Relaxed crystal structures

Ga4SnS7 (Pc), relaxed in r2SCAN:
{"group": "Pc", "cell": {"a": 7.314, "b": 6.42, "c": 12.517, "beta": 106.35}, "sites": [["Ga", "2a", 0, 0.0592, 0], ["Ga", "2a", 0.2481, 0.4266, 0.5079], ["Ga", "2a", 0.37, 0.2469, 0.2426], ["Ga", "2a", 0.5042, 0.0715, 0.0022], ["Sn", "2a", 0.8483, 0.3683, 0.1976], ["S", "2a", 0.0913, 0.0643, 0.1915], ["S", "2a", 0.2161, 0.2422, 0.9293], ["S", "2a", 0.3618, 0.4198, 0.6923], ["S", "2a", 0.4765, 0.264, 0.4368], ["S", "2a", 0.6025, 0.061, 0.1935], ["S", "2a", 0.7323, 0.2573, 0.9564], ["S", "2a", 0.9621, 0.2714, 0.4355]]}

Ga2TeS2 (Cc), relaxed in r2SCAN:
{"group": "Cc", "cell": {"a": 11.73, "b": 6.96, "c": 7.103, "beta": 120.32}, "sites": [["Ga", "4a", 0.125, 0.0829, 0.375], ["Ga", "4a", 0.4619, 0.0728, 0.394], ["S", "4a", 0.0035, 0.0974, -0.0052], ["S", "4a", 0.331, 0.0711, 0.015], ["Te", "4a", 0.6811, 0.1016, 0.0791]]}

BeGa2S4 (I-42m), relaxed in PBEsol:
{"group": "I-42m", "cell": {"a": 5.14, "c": 9.984}, "sites": [["Be", "2a", 0, 0, 0], ["Ga", "4d", 0, 0.5, 0.25], ["S", "8i", 0.246, 0.246, 0.1112]]}

BeGa2S4 (I-4), relaxed in PBEsol:
{"group": "I-4", "cell": {"a": 5.052, "c": 10.267}, "sites": [["Be", "2a", 0, 0, 0], ["Ga", "2b", 0, 0, 0.5], ["Ga", "2c", 0, 0.5, 0.25], ["S", "8g", 0.2486, 0.2217, 0.125]]}
